Relaxed point defects in Fe4AlSi3 (P4/mmm)

Each is one defect in a periodic cell, named by the atoms that it adds and removes. Nearby atoms may have rearranged, and its site needn't be the most stable one. Unless it was free, the lattice is the bulk crystal's, which may come from another functional.

One Fe vacancy (Al8Fe31Si24), relaxed in r2SCAN:
63
Lattice="0 7.766 -5.5054 7.766 0 -5.5054 0 -7.766 -5.5054" pbc="T T T"
Fe 5.804 -0.009 -15.092
Si 5.83 -1.949 -13.754
Fe 5.834 0.009 -12.44
Si 5.822 -5.825 -11.006
Si 5.828 -1.941 -11.015
Al 3.893 -0.001 -11.017
Si 1.944 1.942 -11.006
Si 5.821 1.942 -11.01
Fe 3.893 -5.825 -9.595
Fe 1.939 -3.88 -9.592
Fe 5.804 -3.874 -9.587
Fe 0 -1.914 -9.597
Fe 3.883 -1.942 -9.589
Fe 1.962 -0.009 -9.587
Fe 5.827 -0.003 -9.592
Fe 3.873 1.942 -9.595
Fe 1.962 3.892 -9.587
Fe 5.827 3.886 -9.592
Fe 3.883 5.825 -9.589
Si 5.873 -5.825 -8.301
Si 0 -3.872 -8.264
Si 3.873 -3.884 -8.251
Si 0 0.028 -8.274
Si 3.893 0.001 -8.251
Si 1.893 1.942 -8.301
Si 5.815 1.942 -8.266
Si 0 3.855 -8.274
Si 3.893 3.882 -8.251
Si 1.937 -1.949 -8.249
Si 5.83 -1.934 -8.249
Fe 3.892 -5.825 -6.929
Fe 1.931 -3.892 -6.907
Fe 5.834 -3.892 -6.935
Fe 0 -1.954 -6.915
Fe 3.883 -1.942 -6.921
Fe 1.932 0.009 -6.935
Fe 5.835 0.009 -6.907
Fe 0 1.942 -6.927
Fe 3.874 1.942 -6.929
Fe 1.932 3.874 -6.935
Fe 5.835 3.874 -6.907
Fe 3.883 5.825 -6.921
Al 3.893 -3.882 -5.511
Si 1.938 -1.941 -5.51
Si 5.828 -1.942 -5.51
Al 0 -0.012 -5.504
Al 3.873 -0.001 -5.511
Si 1.945 1.942 -5.505
Al 0 3.895 -5.504
Al 3.873 3.884 -5.511
Si 1.938 5.824 -5.51
Al 0 -7.67 -5.447
Al 0 -3.979 -5.447
Fe 0 -1.969 -4.091
Fe 1.939 -0.003 -4.086
Fe 0 1.942 -4.103
Si 0 -0.011 -2.759
Si 1.951 1.942 -2.76
Si 1.937 -1.934 -2.743
Si 3.873 0.001 -2.745
Fe 0 1.942 -1.464
Fe 0 -1.929 -1.409
Fe 1.931 0.009 -1.402
